Tetragonal ZrAlZn from first principles

This crystal was built from ZrTiAg (I4mm; itself a constructed crystal) by replacing Ag by Zn, then replacing Ti by Al.

How was it computed?
r2SCAN: meta-GGA DFT (our DFT code), gave the structure
HSE06: hybrid DFT (our DFT code), relaxed for itself
PBEsol: plane-wave DFT (our DFT code), relaxed for itself
RPA@r2SCAN: random-phase approximation (VASP), at the r2SCAN geometry

Computing times, on virtual CPUs of a shared AMD EPYC server
Method | k-points | One run
r2SCAN (our DFT code) | 11×11×11 | 31 s on 1 CPU
PBEsol (our DFT code) | 11×11×11 | 23 s on 1 CPU
r2SCAN+SOC (our DFT code) | 11×11×11 | 45 s on 1 CPU
HSE06 (our DFT code) | 9×9×9 | 49 s on 2 CPUs
RPA@r2SCAN (VASP) | n/a | not given
One run is the wall time to compute the 3-atom cell from scratch, at fixed geometry with those k-points, plus any analysis of its bands, orbitals and charges, which differs between methods. The RPA's time for a cell covers about twenty starts of its program, on the primitive cell and several k-meshes, which count as one run.

The RPA's numerical error is about 5 meV per atom in a crystal with a clear gap and 15 in one without, or at times three times that, so it doesn't resolve smaller differences. HSE06 tends to make a metal's bands too wide and its moments too large, so a GGA is often nearer to measurement. The density of states is a broadened average over interpolated bands, and can be 20% or more from the value at the Fermi level itself.

Where are the atoms?
The crystal is tetragonal (I4mm). Its primitive cell in POSCAR format:
ZrAlZn
1.0
3.0637 0 0
0 0 -3.0637
1.5318 5.5498 1.5318
Al Zr Zn
1 1 1
Direct
0.3269 0.6731 0.3463
0.0071 0.9929 0.9858
0.6851 0.3149 0.6297

What is known of its stability?
At 0 K, r2SCAN finds no imaginary vibration at the zone centre.

What does the calculation predict?
Property | Method and value
Formation energy (eV/atom) | r2SCAN gives −0.309, HSE06 gives −0.294, PBEsol gives −0.294, RPA@r2SCAN gives −0.274
Volume per atom (Å³) | r2SCAN gives 17.36, HSE06 gives 17.52, PBEsol gives 17.04
Bulk modulus (GPa) | HSE06 gives 100, PBEsol gives 104
Density of states at E_F (states/eV per atom) | r2SCAN gives 0.53, HSE06 gives 0.43, PBEsol gives 0.58
Shear modulus (GPa) | HSE06 gives 40, PBEsol gives 38
Debye temperature from elasticity (K) | HSE06 gives 337, PBEsol gives 328

It has no band gap in r2SCAN, and the states at the Fermi level are mainly Zr d. It has none in HSE06 either.